Relaxed structures from a DFT study of H2O adsorbed on bare Rh(111)

They can include metastable forms and reference structures, such as a clean host or a free molecule. Learned potentials proposed many of the starting structures, and made any amorphous part.

A slab (H2ORh64), relaxed in r2SCAN+rVV10 with the first 32 atoms held:
67
Lattice="10.7142 0 0 -5.3571 9.2788 0 0 0 23" pbc="T T F"
Rh 0 1.546 5
Rh 2.679 1.546 5
Rh 5.357 1.546 5
Rh 8.036 1.546 5
Rh -1.339 3.866 5
Rh 1.339 3.866 5
Rh 4.018 3.866 5
Rh 6.696 3.866 5
Rh -2.679 6.186 5
Rh 0 6.186 5
Rh 2.679 6.186 5
Rh 5.357 6.186 5
Rh -4.018 8.506 5
Rh -1.339 8.506 5
Rh 1.339 8.506 5
Rh 4.018 8.506 5
Rh 1.339 0.773 7.187
Rh 4.018 0.773 7.187
Rh 6.696 0.773 7.187
Rh 9.375 0.773 7.187
Rh 0 3.093 7.187
Rh 2.679 3.093 7.187
Rh 5.357 3.093 7.187
Rh 8.036 3.093 7.187
Rh -1.339 5.413 7.187
Rh 1.339 5.413 7.187
Rh 4.018 5.413 7.187
Rh 6.696 5.413 7.187
Rh -2.679 7.732 7.187
Rh 0 7.732 7.187
Rh 2.679 7.732 7.187
Rh 5.357 7.732 7.187
Rh 2.674 0.003 9.338
Rh 5.353 0.001 9.333
Rh 8.031 0 9.335
Rh 10.708 0.001 9.335
Rh 1.336 2.322 9.332
Rh 4.012 2.323 9.334
Rh 6.692 2.323 9.336
Rh 9.37 2.323 9.337
Rh -0.003 4.643 9.334
Rh 5.35 4.643 9.336
Rh 8.031 4.642 9.337
Rh -1.343 6.962 9.332
Rh 6.689 6.962 9.337
Rh 2.673 4.648 9.353
Rh 1.339 6.959 9.353
Rh 4.005 6.957 9.357
Rh -0.006 1.552 11.491
Rh 2.67 1.551 11.492
Rh 5.349 1.55 11.489
Rh 8.028 1.552 11.491
Rh -1.346 3.87 11.492
Rh 1.325 3.86 11.484
Rh 4.019 3.856 11.487
Rh 6.691 3.869 11.492
Rh -2.684 6.191 11.489
Rh -0.025 6.189 11.487
Rh 5.367 6.189 11.488
Rh -4.024 8.511 11.491
Rh -1.348 8.511 11.491
Rh 1.324 8.526 11.487
Rh 4.016 8.521 11.486
Rh 2.679 6.192 11.558
O 2.61 6.176 13.799
H 2.493 5.235 13.999
H 1.754 6.588 13.986

A slab (H2ORh64), relaxed in r2SCAN+rVV10 with the first 32 atoms held:
67
Lattice="10.7142 0 0 -5.3571 9.2788 0 0 0 23" pbc="T T F"
Rh 0 1.546 5
Rh 2.679 1.546 5
Rh 5.357 1.546 5
Rh 8.036 1.546 5
Rh -1.339 3.866 5
Rh 1.339 3.866 5
Rh 4.018 3.866 5
Rh 6.696 3.866 5
Rh -2.679 6.186 5
Rh 0 6.186 5
Rh 2.679 6.186 5
Rh 5.357 6.186 5
Rh -4.018 8.506 5
Rh -1.339 8.506 5
Rh 1.339 8.506 5
Rh 4.018 8.506 5
Rh 1.339 0.773 7.187
Rh 4.018 0.773 7.187
Rh 6.696 0.773 7.187
Rh 9.375 0.773 7.187
Rh 0 3.093 7.187
Rh 2.679 3.093 7.187
Rh 5.357 3.093 7.187
Rh 8.036 3.093 7.187
Rh -1.339 5.413 7.187
Rh 1.339 5.413 7.187
Rh 4.018 5.413 7.187
Rh 6.696 5.413 7.187
Rh -2.679 7.732 7.187
Rh 0 7.732 7.187
Rh 2.679 7.732 7.187
Rh 5.357 7.732 7.187
Rh 2.674 0.001 9.332
Rh 5.352 0 9.334
Rh 8.031 0.002 9.332
Rh 10.71 0.002 9.338
Rh 1.334 2.324 9.336
Rh 4.013 2.322 9.337
Rh 6.691 2.322 9.337
Rh 9.371 2.324 9.335
Rh -2.681 4.643 9.335
Rh 2.671 4.643 9.335
Rh 5.352 4.641 9.336
Rh 4.012 6.963 9.334
Rh 6.693 6.962 9.333
Rh -0.005 4.652 9.357
Rh -1.34 6.96 9.352
Rh 1.33 6.959 9.353
Rh -0.008 1.549 11.491
Rh 2.672 1.549 11.489
Rh 8.028 1.549 11.491
Rh 5.35 1.55 11.492
Rh -1.354 3.86 11.486
Rh 1.341 3.856 11.487
Rh 4.012 3.869 11.492
Rh 6.688 3.869 11.491
Rh -2.704 6.189 11.487
Rh 2.689 6.189 11.486
Rh 5.35 6.191 11.489
Rh -4.027 8.511 11.491
Rh -1.354 8.525 11.487
Rh 1.337 8.521 11.485
Rh 4.01 8.51 11.492
Rh -0.006 6.182 11.557
O -0.021 6.25 13.799
H -0.775 6.83 13.987
H 0.766 6.778 13.999

A slab (H2ORh64), relaxed in r2SCAN+rVV10 with the first 32 atoms held:
67
Lattice="10.7142 0 0 -5.3571 9.2788 0 0 0 23" pbc="T T F"
Rh 0 1.546 5
Rh 2.679 1.546 5
Rh 5.357 1.546 5
Rh 8.036 1.546 5
Rh -1.339 3.866 5
Rh 1.339 3.866 5
Rh 4.018 3.866 5
Rh 6.696 3.866 5
Rh -2.679 6.186 5
Rh 0 6.186 5
Rh 2.679 6.186 5
Rh 5.357 6.186 5
Rh -4.018 8.506 5
Rh -1.339 8.506 5
Rh 1.339 8.506 5
Rh 4.018 8.506 5
Rh 1.339 0.773 7.187
Rh 4.018 0.773 7.187
Rh 6.696 0.773 7.187
Rh 9.375 0.773 7.187
Rh 0 3.093 7.187
Rh 2.679 3.093 7.187
Rh 5.357 3.093 7.187
Rh 8.036 3.093 7.187
Rh -1.339 5.413 7.187
Rh 1.339 5.413 7.187
Rh 4.018 5.413 7.187
Rh 6.696 5.413 7.187
Rh -2.679 7.732 7.187
Rh 0 7.732 7.187
Rh 2.679 7.732 7.187
Rh 5.357 7.732 7.187
Rh 2.674 0.001 9.332
Rh 5.352 0 9.335
Rh 8.032 0.002 9.332
Rh 10.71 0.002 9.337
Rh 1.334 2.324 9.336
Rh 4.014 2.322 9.337
Rh 6.691 2.323 9.337
Rh 9.371 2.322 9.333
Rh -2.681 4.643 9.335
Rh 2.672 4.643 9.336
Rh 5.353 4.641 9.337
Rh 4.011 6.962 9.336
Rh 6.693 6.962 9.332
Rh -0.005 4.65 9.355
Rh -1.339 6.959 9.353
Rh 1.328 6.958 9.354
Rh -0.008 1.55 11.491
Rh 2.671 1.549 11.489
Rh 5.35 1.551 11.493
Rh 8.028 1.55 11.491
Rh -1.354 3.86 11.484
Rh 1.339 3.857 11.488
Rh 4.013 3.869 11.491
Rh 6.689 3.87 11.493
Rh -2.704 6.188 11.487
Rh 2.687 6.191 11.488
Rh 5.351 6.191 11.489
Rh -4.026 8.51 11.491
Rh -1.354 8.526 11.487
Rh 1.337 8.522 11.484
Rh 4.01 8.511 11.491
Rh -0.003 6.187 11.557
O -0.055 6.235 13.799
H -0.96 5.949 13.995
H -0.039 7.185 13.987

A slab (H2ORh64), relaxed in rev-vdW-DF2 with the first 32 atoms held:
67
Lattice="10.7806 0 0 -5.3903 9.3363 0 0 0 23.1426" pbc="T T F"
Rh 0 1.556 5.031
Rh 2.696 1.556 5.031
Rh 5.39 1.556 5.031
Rh 8.086 1.556 5.031
Rh -1.347 3.89 5.031
Rh 1.347 3.89 5.031
Rh 4.043 3.89 5.031
Rh 6.737 3.89 5.031
Rh -2.696 6.224 5.031
Rh 0 6.224 5.031
Rh 2.696 6.224 5.031
Rh 5.39 6.224 5.031
Rh -4.043 8.559 5.031
Rh -1.347 8.559 5.031
Rh 1.347 8.559 5.031
Rh 4.043 8.559 5.031
Rh 1.347 0.778 7.232
Rh 4.043 0.778 7.232
Rh 6.737 0.778 7.232
Rh 9.433 0.778 7.232
Rh 0 3.112 7.232
Rh 2.696 3.112 7.232
Rh 5.39 3.112 7.232
Rh 8.086 3.112 7.232
Rh -1.347 5.447 7.232
Rh 1.347 5.447 7.232
Rh 4.043 5.447 7.232
Rh 6.738 5.447 7.232
Rh -2.696 7.78 7.232
Rh 0 7.78 7.232
Rh 2.696 7.78 7.232
Rh 5.39 7.78 7.232
Rh 2.69 0.002 9.393
Rh 5.385 0.001 9.396
Rh 8.079 0.002 9.395
Rh 10.775 0.003 9.397
Rh 1.341 2.338 9.394
Rh 4.037 2.338 9.396
Rh 6.732 2.338 9.397
Rh 9.428 2.337 9.393
Rh -0.006 4.677 9.412
Rh 2.687 4.673 9.396
Rh 5.385 4.671 9.397
Rh 8.081 4.672 9.394
Rh -1.349 7.003 9.412
Rh 1.333 7.001 9.416
Rh 4.035 7.005 9.397
Rh 6.733 7.006 9.393
Rh -0.008 1.561 11.564
Rh 2.686 1.56 11.561
Rh 5.383 1.562 11.563
Rh 8.079 1.562 11.563
Rh -1.362 3.885 11.556
Rh 1.349 3.881 11.559
Rh 4.037 3.894 11.564
Rh 6.731 3.895 11.564
Rh -2.719 6.228 11.559
Rh -0.001 6.231 11.625
Rh 2.704 6.228 11.559
Rh 5.384 6.23 11.562
Rh -4.052 8.564 11.563
Rh -1.363 8.579 11.559
Rh 1.345 8.575 11.557
Rh 4.036 8.564 11.563
O -0.075 6.213 13.896
H -0.227 5.265 14.09
H -0.931 6.655 14.077

A slab (H2ORh64), relaxed in vdW-DF2 with the first 32 atoms held:
67
Lattice="11.1738 0 0 -5.5869 9.6768 0 0 0 23.9867" pbc="T T F"
Rh 0 1.612 5.214
Rh 2.794 1.612 5.214
Rh 5.587 1.612 5.214
Rh 8.381 1.612 5.214
Rh -1.396 4.032 5.214
Rh 1.396 4.032 5.214
Rh 4.19 4.032 5.214
Rh 6.983 4.032 5.214
Rh -2.794 6.451 5.214
Rh 0 6.451 5.214
Rh 2.794 6.451 5.214
Rh 5.587 6.451 5.214
Rh -4.19 8.871 5.214
Rh -1.396 8.871 5.214
Rh 1.396 8.871 5.214
Rh 4.19 8.871 5.214
Rh 1.396 0.806 7.495
Rh 4.19 0.806 7.495
Rh 6.983 0.806 7.495
Rh 9.777 0.806 7.495
Rh 0 3.226 7.495
Rh 2.794 3.226 7.495
Rh 5.587 3.226 7.495
Rh 8.381 3.226 7.495
Rh -1.396 5.645 7.495
Rh 1.396 5.645 7.495
Rh 4.19 5.645 7.495
Rh 6.983 5.645 7.495
Rh -2.794 8.064 7.495
Rh 0 8.064 7.495
Rh 2.794 8.064 7.495
Rh 5.587 8.064 7.495
Rh 2.789 0.002 9.731
Rh 5.582 0.001 9.734
Rh 8.374 0.002 9.733
Rh 11.169 0.003 9.735
Rh 1.39 2.422 9.732
Rh 4.185 2.423 9.735
Rh 6.978 2.423 9.736
Rh 9.773 2.423 9.731
Rh 2.786 4.843 9.734
Rh 5.581 4.841 9.736
Rh 8.377 4.843 9.733
Rh 4.183 7.261 9.735
Rh 6.98 7.261 9.731
Rh -0.006 4.849 9.753
Rh -1.397 7.257 9.754
Rh 1.383 7.256 9.756
Rh -0.008 1.617 11.983
Rh 2.785 1.617 11.982
Rh 5.58 1.619 11.984
Rh 8.374 1.619 11.983
Rh -1.412 4.024 11.976
Rh 1.399 4.02 11.978
Rh 4.184 4.035 11.984
Rh 6.976 4.036 11.985
Rh -2.82 6.455 11.979
Rh 2.805 6.455 11.978
Rh 5.581 6.456 11.982
Rh -4.199 8.876 11.983
Rh -1.414 8.892 11.979
Rh 1.397 8.889 11.977
Rh 4.185 8.876 11.983
Rh -0.002 6.458 12.05
O -0.032 6.452 14.459
H -0.029 5.511 14.709
H -0.916 6.782 14.702

A slab (H2ORh64), relaxed in RPBE with the first 32 atoms held:
67
Lattice="10.8985 0 0 -5.4492 9.4384 0 0 0 23.3956" pbc="T T F"
Rh 0 1.573 5.086
Rh 2.725 1.573 5.086
Rh 5.449 1.573 5.086
Rh 8.174 1.573 5.086
Rh -1.362 3.933 5.086
Rh 1.362 3.933 5.086
Rh 4.087 3.933 5.086
Rh 6.811 3.933 5.086
Rh -2.725 6.292 5.086
Rh 0 6.292 5.086
Rh 2.725 6.292 5.086
Rh 5.449 6.292 5.086
Rh -4.087 8.652 5.086
Rh -1.362 8.652 5.086
Rh 1.362 8.652 5.086
Rh 4.087 8.652 5.086
Rh 1.362 0.786 7.311
Rh 4.087 0.786 7.311
Rh 6.811 0.786 7.311
Rh 9.536 0.786 7.311
Rh 0 3.146 7.311
Rh 2.725 3.146 7.311
Rh 5.449 3.146 7.311
Rh 8.174 3.146 7.311
Rh -1.362 5.506 7.311
Rh 1.362 5.506 7.311
Rh 4.087 5.506 7.311
Rh 6.811 5.506 7.311
Rh -2.725 7.865 7.311
Rh 0 7.865 7.311
Rh 2.725 7.865 7.311
Rh 5.449 7.865 7.311
Rh 2.719 0.002 9.493
Rh 5.444 0.002 9.495
Rh 8.167 0.002 9.495
Rh 10.893 0.003 9.496
Rh 1.355 2.364 9.494
Rh 4.081 2.363 9.496
Rh 6.805 2.363 9.497
Rh 9.531 2.363 9.492
Rh -0.006 4.729 9.512
Rh 2.717 4.724 9.495
Rh 5.443 4.722 9.496
Rh 8.169 4.724 9.494
Rh -1.364 7.079 9.512
Rh 1.349 7.078 9.514
Rh 4.079 7.082 9.496
Rh 6.807 7.083 9.493
Rh -0.009 1.578 11.686
Rh 2.715 1.577 11.684
Rh 5.441 1.58 11.686
Rh 8.166 1.579 11.685
Rh -1.378 3.927 11.678
Rh 1.362 3.924 11.68
Rh 4.08 3.936 11.686
Rh 6.803 3.937 11.687
Rh -2.748 6.295 11.681
Rh 2.732 6.296 11.681
Rh 5.443 6.298 11.684
Rh -4.096 8.658 11.685
Rh -1.378 8.672 11.68
Rh 1.359 8.669 11.679
Rh 4.08 8.658 11.685
Rh -0.003 6.299 11.753
O -0.057 6.289 14.186
H -0.894 6.764 14.343
H -0.272 5.353 14.354
